Relaxed structures from a DFT study of CoCp adsorbed on Co/Si-terminated CoSi(100) precovered with 13.7 Si per nm²

They can include metastable forms and reference structures, such as a clean host or a free molecule. Learned potentials proposed many of the starting structures, and made any amorphous part.

A slab (C5Co49H5Si64), relaxed in rev-vdW-DF2 with the first 48 atoms held:
123
Lattice="12.4992 0 0 -3.1248 9.3744 0 0 0 25" pbc="T T F"
Co 0 2.219 6
Co 6.25 2.219 6
Co 3.125 5.344 6
Co 9.374 5.344 6
Co 0 8.469 6
Co 6.25 8.469 6
Si 0.983 0 6.055
Si 7.232 0 6.055
Si 4.107 3.125 6.055
Si 10.357 3.125 6.055
Si 0.983 6.25 6.055
Si 7.232 6.25 6.055
Si 4.687 0.58 6.874
Si 10.937 0.58 6.874
Co 2.468 1.562 6.929
Co 8.718 1.562 6.929
Si 1.562 3.704 6.874
Si 7.812 3.704 6.874
Co -0.657 4.687 6.929
Co 5.593 4.687 6.929
Si -1.562 6.829 6.874
Si 4.687 6.829 6.874
Co 2.468 7.812 6.929
Co 8.718 7.812 6.929
Co 4.687 2.468 8.21
Co 10.937 2.468 8.21
Co 1.562 5.593 8.21
Co 7.812 5.593 8.21
Co -1.562 8.718 8.21
Co 4.687 8.718 8.21
Si 0.58 1.562 8.264
Si 6.829 1.562 8.264
Si 3.704 4.687 8.264
Si 9.954 4.687 8.264
Si 0.58 7.812 8.264
Si 6.829 7.812 8.264
Co 5.344 0 9.139
Co 11.594 0 9.139
Si 3.125 0.983 9.084
Si 9.374 0.983 9.084
Co 2.219 3.125 9.139
Co 8.469 3.125 9.139
Si 0 4.107 9.084
Si 6.25 4.107 9.084
Co -0.906 6.25 9.139
Co 5.344 6.25 9.139
Si 3.125 7.232 9.084
Si 9.374 7.232 9.084
Co 0.007 2.22 10.411
Co 6.275 2.231 10.403
Co 3.131 5.341 10.432
Co 9.368 5.326 10.44
Co -0.014 8.456 10.426
Co 6.246 8.454 10.435
Si 0.979 0.01 10.507
Si 7.24 0.016 10.503
Si 4.122 3.14 10.457
Si 10.361 3.122 10.492
Si 0.983 6.246 10.482
Si 7.23 6.233 10.489
Si 4.686 0.588 11.243
Si 10.941 0.57 11.277
Co 2.438 1.58 11.342
Si 1.562 3.698 11.292
Si 7.817 3.679 11.315
Co -0.646 4.702 11.349
Si -1.572 6.854 11.293
Si 4.68 6.852 11.304
Co 2.492 7.814 11.302
Co 8.735 7.783 11.308
Co 8.701 1.561 11.384
Co 5.614 4.711 11.365
Co 4.713 2.456 12.539
Co 10.972 2.437 12.611
Co 1.539 5.525 12.644
Si 3.743 4.63 12.679
Si 10.005 4.625 12.738
Co 7.795 5.482 12.703
Si 0.602 7.777 12.716
Co 4.728 8.739 12.728
Co -1.54 8.779 12.732
Si 6.842 7.731 12.751
Si 0.601 1.602 12.85
Si 6.844 1.591 12.86
Si 3.221 0.956 13.43
Si 9.354 7.118 13.444
Co 8.476 9.234 13.436
Co 2.185 9.316 13.414
Si 9.49 0.873 13.489
Co -0.941 6.297 13.498
Si 3.046 7.225 13.47
Co 2.277 3.111 13.642
Si 6.175 3.983 13.611
Si 0.004 4.071 13.566
Co 5.259 6.266 13.592
Co 8.518 3.075 13.697
Si 2.779 5.257 14.837
Si 8.54 5.113 14.918
Si -0.843 7.945 15.111
Si 5.123 7.965 15.126
Si 0.527 0.18 15.186
Si 6.537 0.157 15.28
Si 4.19 0.044 15.544
Si 3.56 2.435 15.526
Si 9.769 2.131 15.629
Si 7.508 9.211 15.559
Si 7.448 2.33 15.69
Si 1.234 2.418 15.685
Si -1.78 5.787 15.682
Si 6.441 5.902 15.658
Si -0.843 3.607 15.765
Si 5.568 3.735 16.015
Co 6.443 7.752 16.859
H 10.053 0.672 18.529
H 4.627 6.329 18.504
C 5.453 7.035 18.532
C 5.349 8.456 18.512
H 4.428 9.031 18.451
C 6.67 8.99 18.541
H 7.261 5.683 18.632
C 6.854 6.692 18.593
C 7.605 7.897 18.607
H 8.688 7.981 18.638

A slab (C5Co49H5Si64), relaxed in rev-vdW-DF2 with the first 48 atoms held:
123
Lattice="12.4992 0 0 -3.1248 9.3744 0 0 0 25" pbc="T T F"
Co 0 2.219 6
Co 6.25 2.219 6
Co 3.125 5.344 6
Co 9.374 5.344 6
Co 0 8.469 6
Co 6.25 8.469 6
Si 0.983 0 6.055
Si 7.232 0 6.055
Si 4.107 3.125 6.055
Si 10.357 3.125 6.055
Si 0.983 6.25 6.055
Si 7.232 6.25 6.055
Si 4.687 0.58 6.874
Si 10.937 0.58 6.874
Co 2.468 1.562 6.929
Co 8.718 1.562 6.929
Si 1.562 3.704 6.874
Si 7.812 3.704 6.874
Co -0.657 4.687 6.929
Co 5.593 4.687 6.929
Si -1.562 6.829 6.874
Si 4.687 6.829 6.874
Co 2.468 7.812 6.929
Co 8.718 7.812 6.929
Co 4.687 2.468 8.21
Co 10.937 2.468 8.21
Co 1.562 5.593 8.21
Co 7.812 5.593 8.21
Co -1.562 8.718 8.21
Co 4.687 8.718 8.21
Si 0.58 1.562 8.264
Si 6.829 1.562 8.264
Si 3.704 4.687 8.264
Si 9.954 4.687 8.264
Si 0.58 7.812 8.264
Si 6.829 7.812 8.264
Co 5.344 0 9.139
Co 11.594 0 9.139
Si 3.125 0.983 9.084
Si 9.374 0.983 9.084
Co 2.219 3.125 9.139
Co 8.469 3.125 9.139
Si 0 4.107 9.084
Si 6.25 4.107 9.084
Co -0.906 6.25 9.139
Co 5.344 6.25 9.139
Si 3.125 7.232 9.084
Si 9.374 7.232 9.084
Co 0.012 2.219 10.413
Co 6.281 2.231 10.406
Si 4.118 3.133 10.447
Co 3.122 5.342 10.428
Co 9.362 5.324 10.45
Co -0.006 8.46 10.434
Co 6.249 8.45 10.419
Si 0.985 0.009 10.508
Si 7.241 0.021 10.462
Si 10.365 3.123 10.488
Si 7.233 6.22 10.497
Si 0.978 6.25 10.492
Si 4.69 0.577 11.259
Si 10.942 0.575 11.272
Si 1.551 3.699 11.298
Si 7.832 3.714 11.317
Co -0.652 4.703 11.343
Si 4.666 6.822 11.312
Si -1.565 6.858 11.288
Co 2.478 7.819 11.332
Co 8.735 7.776 11.315
Co 2.439 1.58 11.352
Co 8.711 1.571 11.371
Co 5.622 4.705 11.366
Co 4.703 2.44 12.523
Co 10.97 2.447 12.604
Si 3.727 4.647 12.645
Co 1.549 5.54 12.649
Co 4.713 8.708 12.613
Si 9.995 4.632 12.741
Si 6.83 7.756 12.677
Co -1.507 8.778 12.744
Si 0.594 1.603 12.841
Si 6.848 1.551 12.784
Co 7.805 5.53 12.839
Si 0.617 7.785 12.761
Si 9.384 7.15 13.439
Co 8.459 9.246 13.441
Si 9.48 0.865 13.492
Si 3.213 0.971 13.456
Si 6.254 3.885 13.473
Co -0.956 6.296 13.515
Si 3.038 7.248 13.52
Co 2.236 9.348 13.499
Co 2.261 3.136 13.632
Si -0.019 4.082 13.569
Co 8.504 3.039 13.662
Co 5.226 6.352 13.745
Si 2.774 5.251 14.893
Si 5.037 8.389 14.901
Si 8.682 4.885 15.101
Si 0.531 0.102 15.164
Si 6.966 6.545 15.207
Si -0.85 7.875 15.169
Si 6.417 0.526 15.515
Si 3.595 2.495 15.496
Si 5.18 4.479 15.463
Si 4.144 0.056 15.551
Si 7.465 9.02 15.564
Si 9.726 2.015 15.693
Si 1.263 2.343 15.666
Si -1.626 5.638 15.687
Si 7.489 2.736 15.801
Si -0.831 3.432 15.757
Co 7.006 4.782 16.798
H 8.733 6.652 18.108
H 6.071 7.149 18.145
C 7.95 5.92 18.298
C 6.542 6.18 18.294
C 5.864 4.944 18.549
H 9.1 4.019 18.604
C 8.143 4.532 18.551
H 4.788 4.808 18.62
C 6.853 3.925 18.706
H 6.659 2.876 18.913

A slab (C5Co49H5Si64), relaxed in rev-vdW-DF2 with the first 48 atoms held:
123
Lattice="12.4992 0 0 -3.1248 9.3744 0 0 0 25" pbc="T T F"
Co 0 2.219 6
Co 6.25 2.219 6
Co 3.125 5.344 6
Co 9.374 5.344 6
Co 0 8.469 6
Co 6.25 8.469 6
Si 0.983 0 6.055
Si 7.232 0 6.055
Si 4.107 3.125 6.055
Si 10.357 3.125 6.055
Si 0.983 6.25 6.055
Si 7.232 6.25 6.055
Si 4.687 0.58 6.874
Si 10.937 0.58 6.874
Co 2.468 1.562 6.929
Co 8.718 1.562 6.929
Si 1.562 3.704 6.874
Si 7.812 3.704 6.874
Co -0.657 4.687 6.929
Co 5.593 4.687 6.929
Si -1.562 6.829 6.874
Si 4.687 6.829 6.874
Co 2.468 7.812 6.929
Co 8.718 7.812 6.929
Co 4.687 2.468 8.21
Co 10.937 2.468 8.21
Co 1.562 5.593 8.21
Co 7.812 5.593 8.21
Co -1.562 8.718 8.21
Co 4.687 8.718 8.21
Si 0.58 1.562 8.264
Si 6.829 1.562 8.264
Si 3.704 4.687 8.264
Si 9.954 4.687 8.264
Si 0.58 7.812 8.264
Si 6.829 7.812 8.264
Co 5.344 0 9.139
Co 11.594 0 9.139
Si 3.125 0.983 9.084
Si 9.374 0.983 9.084
Co 2.219 3.125 9.139
Co 8.469 3.125 9.139
Si 0 4.107 9.084
Si 6.25 4.107 9.084
Co -0.906 6.25 9.139
Co 5.344 6.25 9.139
Si 3.125 7.232 9.084
Si 9.374 7.232 9.084
Co 0.015 2.222 10.411
Co 6.248 2.212 10.432
Co 3.121 5.334 10.434
Co 9.386 5.337 10.42
Co 0.002 8.458 10.431
Co 6.245 8.461 10.432
Si 0.985 0.012 10.487
Si 7.237 0.004 10.513
Si 4.115 3.119 10.487
Si 10.361 3.136 10.473
Si 0.982 6.241 10.48
Si 7.237 6.251 10.467
Si 4.704 0.59 11.272
Si 10.939 0.594 11.266
Co 2.463 1.571 11.342
Si 1.559 3.689 11.302
Si 7.802 3.688 11.295
Co -0.651 4.699 11.346
Co 5.61 4.689 11.33
Si -1.569 6.842 11.29
Si 4.69 6.845 11.303
Co 2.506 7.783 11.332
Co 8.735 7.813 11.314
Co 8.694 1.58 11.375
Co 10.947 2.479 12.58
Co 7.847 5.523 12.607
Co 4.726 2.468 12.715
Si 9.985 4.645 12.746
Si 3.75 4.658 12.669
Co 1.528 5.502 12.652
Si 0.617 7.738 12.718
Si 6.855 7.786 12.725
Co -1.559 8.734 12.683
Co 4.732 8.759 12.746
Si 0.583 1.61 12.806
Si 6.859 1.586 12.84
Si 3.176 0.809 13.371
Co 2.232 9.267 13.428
Si 9.485 0.948 13.471
Si 6.219 4.105 13.545
Co -0.95 6.287 13.506
Co 5.315 6.28 13.532
Si 3.117 7.193 13.528
Si 9.326 7.157 13.474
Co 8.482 9.303 13.45
Si -0.056 4.065 13.576
Co 2.244 3.127 13.665
Co 8.406 3.134 13.754
Si 2.597 5.284 14.79
Si 8.435 5.276 14.909
Si 4.078 2.348 14.978
Si -0.871 7.95 15.105
Si 5.448 7.875 15.183
Si 0.446 0.164 15.265
Si 3.553 9.345 15.28
Si 1.132 9.346 15.531
Si 7.387 9.312 15.541
Si 9.653 2.198 15.647
Si 1.144 2.495 15.552
Si 7.344 2.247 15.726
Si 6.215 5.659 15.667
Si -1.82 5.779 15.656
Si -0.935 3.595 15.829
Co 2.912 3.692 16.382
Si 5.486 3.628 16.483
H 4.108 5.884 17.949
C 3.708 4.875 18.04
H 3.736 1.514 18.121
C 3.52 2.583 18.119
C 2.222 3.135 18.238
C 4.578 3.646 18.219
C 2.346 4.567 18.193
H 1.525 5.282 18.231
H 1.301 2.577 18.398
H 5.235 3.623 19.111

A slab (C5Co49H5Si64), relaxed in rev-vdW-DF2 with the first 48 atoms held:
123
Lattice="12.4992 0 0 -3.1248 9.3744 0 0 0 25" pbc="T T F"
Co 0 2.219 6
Co 6.25 2.219 6
Co 3.125 5.344 6
Co 9.374 5.344 6
Co 0 8.469 6
Co 6.25 8.469 6
Si 0.983 0 6.055
Si 7.232 0 6.055
Si 4.107 3.125 6.055
Si 10.357 3.125 6.055
Si 0.983 6.25 6.055
Si 7.232 6.25 6.055
Si 4.687 0.58 6.874
Si 10.937 0.58 6.874
Co 2.468 1.562 6.929
Co 8.718 1.562 6.929
Si 1.562 3.704 6.874
Si 7.812 3.704 6.874
Co -0.657 4.687 6.929
Co 5.593 4.687 6.929
Si -1.562 6.829 6.874
Si 4.687 6.829 6.874
Co 2.468 7.812 6.929
Co 8.718 7.812 6.929
Co 4.687 2.468 8.21
Co 10.937 2.468 8.21
Co 1.562 5.593 8.21
Co 7.812 5.593 8.21
Co -1.562 8.718 8.21
Co 4.687 8.718 8.21
Si 0.58 1.562 8.264
Si 6.829 1.562 8.264
Si 3.704 4.687 8.264
Si 9.954 4.687 8.264
Si 0.58 7.812 8.264
Si 6.829 7.812 8.264
Co 5.344 0 9.139
Co 11.594 0 9.139
Si 3.125 0.983 9.084
Si 9.374 0.983 9.084
Co 2.219 3.125 9.139
Co 8.469 3.125 9.139
Si 0 4.107 9.084
Si 6.25 4.107 9.084
Co -0.906 6.25 9.139
Co 5.344 6.25 9.139
Si 3.125 7.232 9.084
Si 9.374 7.232 9.084
Co 0.013 2.221 10.406
Co 6.262 2.221 10.404
Co 3.121 5.332 10.435
Co 9.377 5.342 10.431
Co -0.008 8.45 10.441
Co 6.252 8.458 10.433
Si 0.987 0.005 10.51
Si 7.238 0.013 10.499
Si 4.116 3.127 10.471
Si 10.365 3.134 10.477
Si 0.98 6.238 10.483
Si 7.233 6.252 10.474
Si 4.685 0.585 11.256
Si 10.953 0.576 11.272
Si 1.56 3.678 11.295
Si 7.803 3.693 11.287
Co 5.6 4.708 11.35
Si 4.681 6.849 11.292
Si -1.562 6.854 11.316
Co 2.495 7.805 11.3
Co 8.75 7.797 11.33
Co 2.443 1.563 11.368
Co 8.696 1.582 11.364
Co -0.656 4.709 11.374
Co 10.955 2.443 12.579
Co 4.702 2.455 12.581
Co 1.516 5.489 12.649
Co 7.803 5.513 12.645
Si 3.721 4.615 12.69
Si 9.978 4.642 12.724
Si 0.62 7.737 12.727
Si 6.851 7.764 12.736
Co 4.72 8.748 12.707
Si 0.59 1.57 12.847
Si 6.846 1.601 12.827
Co -1.518 8.747 12.772
Si 9.467 0.928 13.443
Co 2.237 9.296 13.41
Si 3.234 0.909 13.476
Si 9.341 7.14 13.488
Si 3.082 7.184 13.454
Co 8.482 9.258 13.474
Si -0.013 4.004 13.571
Si 6.172 4.048 13.552
Co -0.95 6.24 13.569
Co 5.275 6.295 13.551
Co 2.235 3.077 13.693
Co 8.454 3.142 13.672
Si 2.658 5.236 14.832
Si 8.26 5.183 14.903
Si -0.648 7.982 15.079
Si 6.726 0.042 15.2
Si 5.403 7.908 15.163
Si 0.301 0.022 15.422
Si 10.393 0.027 15.516
Si 9.743 2.357 15.529
Si 1.223 9.364 15.543
Si 3.385 2.257 15.64
Si 7.434 2.259 15.678
Si 1.051 2.388 15.673
Si 10.368 6.027 15.665
Si 5.411 3.483 15.824
Si -0.907 3.89 15.809
Si 6.073 5.696 15.799
Co -1.958 7.896 16.856
H 2.646 0.475 18.358
H -0.056 0.549 18.472
H 0.293 7.256 18.502
C -0.729 7.628 18.531
C -2.569 9.024 18.504
C -1.133 8.986 18.457
C -1.917 6.823 18.626
C 9.443 7.69 18.634
H 10.558 5.739 18.716
H 8.402 7.385 18.694

A slab (C5Co49H5Si64), relaxed in rev-vdW-DF2 with the first 48 atoms held:
123
Lattice="12.4992 0 0 -3.1248 9.3744 0 0 0 25" pbc="T T F"
Co 0 2.219 6
Co 6.25 2.219 6
Co 3.125 5.344 6
Co 9.374 5.344 6
Co 0 8.469 6
Co 6.25 8.469 6
Si 0.983 0 6.055
Si 7.232 0 6.055
Si 4.107 3.125 6.055
Si 10.357 3.125 6.055
Si 0.983 6.25 6.055
Si 7.232 6.25 6.055
Si 4.687 0.58 6.874
Si 10.937 0.58 6.874
Co 2.468 1.562 6.929
Co 8.718 1.562 6.929
Si 1.562 3.704 6.874
Si 7.812 3.704 6.874
Co -0.657 4.687 6.929
Co 5.593 4.687 6.929
Si -1.562 6.829 6.874
Si 4.687 6.829 6.874
Co 2.468 7.812 6.929
Co 8.718 7.812 6.929
Co 4.687 2.468 8.21
Co 10.937 2.468 8.21
Co 1.562 5.593 8.21
Co 7.812 5.593 8.21
Co -1.562 8.718 8.21
Co 4.687 8.718 8.21
Si 0.58 1.562 8.264
Si 6.829 1.562 8.264
Si 3.704 4.687 8.264
Si 9.954 4.687 8.264
Si 0.58 7.812 8.264
Si 6.829 7.812 8.264
Co 5.344 0 9.139
Co 11.594 0 9.139
Si 3.125 0.983 9.084
Si 9.374 0.983 9.084
Co 2.219 3.125 9.139
Co 8.469 3.125 9.139
Si 0 4.107 9.084
Si 6.25 4.107 9.084
Co -0.906 6.25 9.139
Co 5.344 6.25 9.139
Si 3.125 7.232 9.084
Si 9.374 7.232 9.084
Co 0.006 2.22 10.411
Co 6.275 2.231 10.403
Co 3.131 5.341 10.431
Co 9.368 5.326 10.44
Co -0.014 8.456 10.426
Co 6.246 8.454 10.435
Si 0.979 0.009 10.507
Si 7.24 0.016 10.503
Si 4.122 3.14 10.457
Si 10.361 3.122 10.492
Si 0.983 6.246 10.482
Si 7.23 6.233 10.489
Si 4.686 0.588 11.243
Si 10.941 0.571 11.277
Co 2.438 1.58 11.343
Si 1.561 3.698 11.292
Si 7.817 3.679 11.315
Co -0.646 4.701 11.349
Si -1.572 6.854 11.293
Si 4.68 6.852 11.304
Co 2.492 7.814 11.302
Co 8.735 7.783 11.308
Co 8.7 1.562 11.384
Co 5.614 4.711 11.365
Co 4.713 2.456 12.539
Co 10.972 2.437 12.612
Co 1.539 5.525 12.644
Si 3.742 4.63 12.679
Si 10.005 4.625 12.738
Co 7.795 5.482 12.703
Si 0.602 7.777 12.716
Co 4.728 8.74 12.727
Co -1.539 8.779 12.733
Si 0.601 1.602 12.85
Si 6.842 7.731 12.75
Si 6.844 1.591 12.861
Si 3.221 0.955 13.429
Si 9.354 7.119 13.444
Co 8.476 9.235 13.436
Co 2.185 9.316 13.415
Si 9.489 0.874 13.489
Co -0.94 6.297 13.497
Si 3.047 7.225 13.47
Co 2.277 3.112 13.642
Si 6.175 3.984 13.61
Si 0.003 4.071 13.567
Co 5.259 6.266 13.592
Co 8.518 3.075 13.698
Si 2.775 5.256 14.837
Si 8.539 5.114 14.918
Si -0.843 7.944 15.112
Si 5.122 7.966 15.125
Si 0.528 0.179 15.184
Si 6.537 0.158 15.28
Si 4.19 0.043 15.544
Si 3.559 2.435 15.527
Si 9.768 2.13 15.63
Si 7.507 9.211 15.558
Si 7.448 2.331 15.69
Si 1.233 2.417 15.685
Si -1.78 5.787 15.68
Si 6.44 5.904 15.66
Si -0.843 3.606 15.766
Si 5.566 3.736 16.013
Co 6.441 7.754 16.859
H 4.493 9.15 18.437
H 10.173 0.643 18.53
H 4.535 6.44 18.495
C 5.4 7.098 18.527
C 5.379 8.522 18.504
C 6.73 8.978 18.54
H 7.125 5.644 18.639
C 6.779 6.675 18.595
C 7.599 7.835 18.614
H 8.685 7.856 18.652

A slab (Co48Si64), relaxed in rev-vdW-DF2 with the first 48 atoms held:
112
Lattice="12.4992 0 0 -3.1248 9.3744 0 0 0 25" pbc="T T F"
Co 0 2.219 6
Co 6.25 2.219 6
Co 3.125 5.344 6
Co 9.374 5.344 6
Co 0 8.469 6
Co 6.25 8.469 6
Si 0.983 0 6.055
Si 7.232 0 6.055
Si 4.107 3.125 6.055
Si 10.357 3.125 6.055
Si 0.983 6.25 6.055
Si 7.232 6.25 6.055
Si 4.687 0.58 6.874
Si 10.937 0.58 6.874
Co 2.468 1.562 6.929
Co 8.718 1.562 6.929
Si 1.562 3.704 6.874
Si 7.812 3.704 6.874
Co -0.657 4.687 6.929
Co 5.593 4.687 6.929
Si -1.562 6.829 6.874
Si 4.687 6.829 6.874
Co 2.468 7.812 6.929
Co 8.718 7.812 6.929
Co 4.687 2.468 8.21
Co 10.937 2.468 8.21
Co 1.562 5.593 8.21
Co 7.812 5.593 8.21
Co -1.562 8.718 8.21
Co 4.687 8.718 8.21
Si 0.58 1.562 8.264
Si 6.829 1.562 8.264
Si 3.704 4.687 8.264
Si 9.954 4.687 8.264
Si 0.58 7.812 8.264
Si 6.829 7.812 8.264
Co 5.344 0 9.139
Co 11.594 0 9.139
Si 3.125 0.983 9.084
Si 9.374 0.983 9.084
Co 2.219 3.125 9.139
Co 8.469 3.125 9.139
Si 0 4.107 9.084
Si 6.25 4.107 9.084
Co -0.906 6.25 9.139
Co 5.344 6.25 9.139
Si 3.125 7.232 9.084
Si 9.374 7.232 9.084
Co 0.009 2.215 10.405
Co 6.273 2.224 10.407
Co 3.122 5.337 10.431
Co 9.374 5.341 10.425
Co -0.001 8.458 10.434
Co 6.24 8.45 10.439
Si 0.986 0.007 10.503
Si 7.238 0.002 10.508
Si 4.121 3.124 10.46
Si 10.365 3.135 10.475
Si 0.983 6.247 10.485
Si 7.23 6.251 10.476
Si 4.697 0.573 11.264
Si 10.935 0.583 11.265
Si 1.548 3.682 11.289
Si 7.827 3.695 11.288
Co -0.65 4.706 11.335
Si 4.682 6.843 11.326
Si -1.57 6.858 11.295
Co 2.505 7.794 11.335
Co 8.735 7.799 11.312
Co 2.448 1.566 11.357
Co 8.695 1.57 11.372
Co 5.601 4.714 11.369
Co 4.714 2.44 12.561
Co 10.954 2.47 12.581
Co 1.55 5.505 12.646
Co 7.814 5.527 12.649
Si 3.711 4.604 12.654
Si 9.993 4.663 12.742
Si 0.619 7.769 12.741
Co -1.527 8.772 12.729
Si 0.582 1.591 12.824
Si 6.858 1.576 12.839
Si 6.837 7.743 12.754
Co 4.727 8.736 12.752
Co 8.467 9.272 13.425
Si 3.234 0.932 13.47
Si 9.484 0.94 13.462
Si 6.257 3.966 13.482
Si -0.029 4.067 13.537
Co -0.953 6.303 13.498
Si 3.107 7.207 13.524
Si 9.341 7.15 13.461
Co 2.23 9.296 13.462
Co 2.22 3.071 13.633
Co 5.294 6.199 13.645
Co 8.456 3.159 13.681
Si 2.6 5.237 14.837
Si 8.318 5.274 14.929
Si -0.855 7.946 15.121
Si 0.447 0.131 15.209
Si 6.734 0.194 15.246
Si 5.425 7.962 15.195
Si 4.778 4.198 15.411
Si 7.388 9.337 15.523
Si 9.618 2.198 15.622
Si 1.118 2.414 15.628
Si -1.891 5.8 15.618
Si 1.159 9.323 15.565
Si 3.42 2.24 15.664
Si -0.959 3.611 15.703
Si 7.311 2.543 15.771
Si 6.226 5.885 16.075
